Relaxed structures from a DFT study of AlH(N(CH3)2) adsorbed on Al-terminated Al3Ta(110)

They can include metastable forms and reference structures, such as a clean host or a free molecule. Learned potentials proposed many of the starting structures, and made any amorphous part.

A slab (Al67C2H7NTa18), relaxed in rev-vdW-DF2 with the first 48 atoms held:
95
Lattice="10.8783 0 0 -2.7196 12.8247 0 0 0 25" pbc="T T F"
Al 1.36 2.138 6
Al 4.079 2.138 6
Al 6.799 2.138 6
Al 9.518 2.138 6
Al -1.36 6.412 6
Al 1.36 6.412 6
Al 4.079 6.412 6
Al 6.799 6.412 6
Al -1.36 10.687 6
Al 1.36 10.687 6
Al 4.079 10.687 6
Al 6.799 10.687 6
Al 0 0 7.36
Ta 2.72 0 7.36
Al 5.439 0 7.36
Ta 8.159 0 7.36
Ta 0 4.275 7.36
Al 2.72 4.275 7.36
Ta 5.439 4.275 7.36
Al 8.159 4.275 7.36
Al 0 8.55 7.36
Ta 2.72 8.55 7.36
Al 5.439 8.55 7.36
Ta 8.159 8.55 7.36
Al 1.36 2.138 8.72
Al 4.079 2.138 8.72
Al 6.799 2.138 8.72
Al 9.518 2.138 8.72
Al -1.36 6.412 8.72
Al 1.36 6.412 8.72
Al 4.079 6.412 8.72
Al 6.799 6.412 8.72
Al -1.36 10.687 8.72
Al 1.36 10.687 8.72
Al 4.079 10.687 8.72
Al 6.799 10.687 8.72
Ta 0 0 10.079
Al 2.72 0 10.079
Ta 5.439 0 10.079
Al 8.159 0 10.079
Al 0 4.275 10.079
Ta 2.72 4.275 10.079
Al 5.439 4.275 10.079
Ta 8.159 4.275 10.079
Ta 0 8.55 10.079
Al 2.72 8.55 10.079
Ta 5.439 8.55 10.079
Al 8.159 8.55 10.079
Al 1.362 2.137 11.415
Al 4.08 2.132 11.411
Al 6.799 2.135 11.413
Al 9.517 2.142 11.417
Al 1.355 6.407 11.393
Al 4.075 6.411 11.407
Al 6.803 6.42 11.395
Al 9.516 6.41 11.447
Al -1.361 10.685 11.418
Al 1.359 10.688 11.414
Al 4.076 10.691 11.413
Al 6.799 10.692 11.398
Ta 2.719 0.002 12.789
Ta 8.154 0.005 12.787
Ta 0.012 4.284 12.792
Ta 5.439 4.265 12.778
Ta 2.714 8.55 12.778
Ta 8.144 8.549 12.8
Al 0 0.01 13.022
Al 5.436 0 13.01
Al 2.731 4.258 12.993
Al 8.173 4.296 13.033
Al -0.003 8.517 12.977
Al 5.414 8.561 12.964
Al 1.405 6.386 14.002
Al 6.737 6.374 13.994
Al 6.771 10.719 14.022
Al 1.356 2.146 14.054
Al 4.078 2.133 14.052
Al 6.801 2.141 14.051
Al 9.52 2.147 14.058
Al 4.072 6.412 14.05
Al -1.343 10.705 14.056
Al 1.356 10.679 14.054
Al 4.064 10.689 14.054
Al -1.292 6.381 14.211
Al 8.055 8.35 15.493
N 9.363 6.997 16.113
H 0.112 8.369 16.11
H 7.886 5.531 16.564
C -0.323 7.588 16.754
H 7.276 8.887 16.793
H 0.451 6.819 16.937
C 8.789 5.975 17.014
H 9.517 5.163 17.189
H -0.591 8.04 17.726
H 8.512 6.419 17.986

A slab (Al67C2H7NTa18), relaxed in rev-vdW-DF2 with the first 48 atoms held:
95
Lattice="10.8783 0 0 -2.7196 12.8247 0 0 0 25" pbc="T T F"
Al 1.36 2.138 6
Al 4.079 2.138 6
Al 6.799 2.138 6
Al 9.518 2.138 6
Al -1.36 6.412 6
Al 1.36 6.412 6
Al 4.079 6.412 6
Al 6.799 6.412 6
Al -1.36 10.687 6
Al 1.36 10.687 6
Al 4.079 10.687 6
Al 6.799 10.687 6
Al 0 0 7.36
Ta 2.72 0 7.36
Al 5.439 0 7.36
Ta 8.159 0 7.36
Ta 0 4.275 7.36
Al 2.72 4.275 7.36
Ta 5.439 4.275 7.36
Al 8.159 4.275 7.36
Al 0 8.55 7.36
Ta 2.72 8.55 7.36
Al 5.439 8.55 7.36
Ta 8.159 8.55 7.36
Al 1.36 2.138 8.72
Al 4.079 2.138 8.72
Al 6.799 2.138 8.72
Al 9.518 2.138 8.72
Al -1.36 6.412 8.72
Al 1.36 6.412 8.72
Al 4.079 6.412 8.72
Al 6.799 6.412 8.72
Al -1.36 10.687 8.72
Al 1.36 10.687 8.72
Al 4.079 10.687 8.72
Al 6.799 10.687 8.72
Ta 0 0 10.079
Al 2.72 0 10.079
Ta 5.439 0 10.079
Al 8.159 0 10.079
Al 0 4.275 10.079
Ta 2.72 4.275 10.079
Al 5.439 4.275 10.079
Ta 8.159 4.275 10.079
Ta 0 8.55 10.079
Al 2.72 8.55 10.079
Ta 5.439 8.55 10.079
Al 8.159 8.55 10.079
Al 1.362 2.131 11.392
Al 4.078 2.135 11.447
Al 6.799 2.136 11.38
Al 9.519 2.135 11.412
Al -1.357 6.418 11.412
Al 1.364 6.418 11.408
Al 4.08 6.414 11.425
Al 6.798 6.412 11.407
Al -1.365 10.686 11.413
Al 1.356 10.691 11.415
Al 4.075 10.685 11.416
Al 6.796 10.687 11.414
Ta 2.703 0.002 12.796
Ta 0.007 4.275 12.78
Ta 5.46 4.272 12.784
Ta 2.703 8.552 12.79
Ta 8.154 8.556 12.789
Ta 5.431 12.823 12.785
Al 8.185 4.285 12.948
Al 5.428 0.008 13.033
Al 2.728 4.263 13.004
Al -0.014 8.558 13.004
Al 5.436 8.562 13.026
Al 8.14 12.808 12.992
Al 1.313 2.114 13.994
Al 6.819 2.14 13.971
Al 1.316 6.423 14.033
Al 6.806 6.419 14.031
Al 9.507 2.139 14.051
Al 9.507 6.414 14.057
Al -1.365 10.693 14.052
Al 1.353 10.688 14.056
Al 4.069 10.69 14.057
Al 6.789 10.687 14.058
Al 4.009 2.055 14.208
Al 4.011 6.527 14.153
Al 4.891 4.369 15.311
H 4.142 5.782 15.94
N 4.16 2.81 16.188
H 2.225 3.694 16.296
H 6.016 1.829 16.559
C 2.877 3.036 16.89
C 5.028 1.962 17.031
H 2.351 2.079 17.055
H 4.578 0.962 17.162
H 3.051 3.512 17.871
H 5.177 2.412 18.028
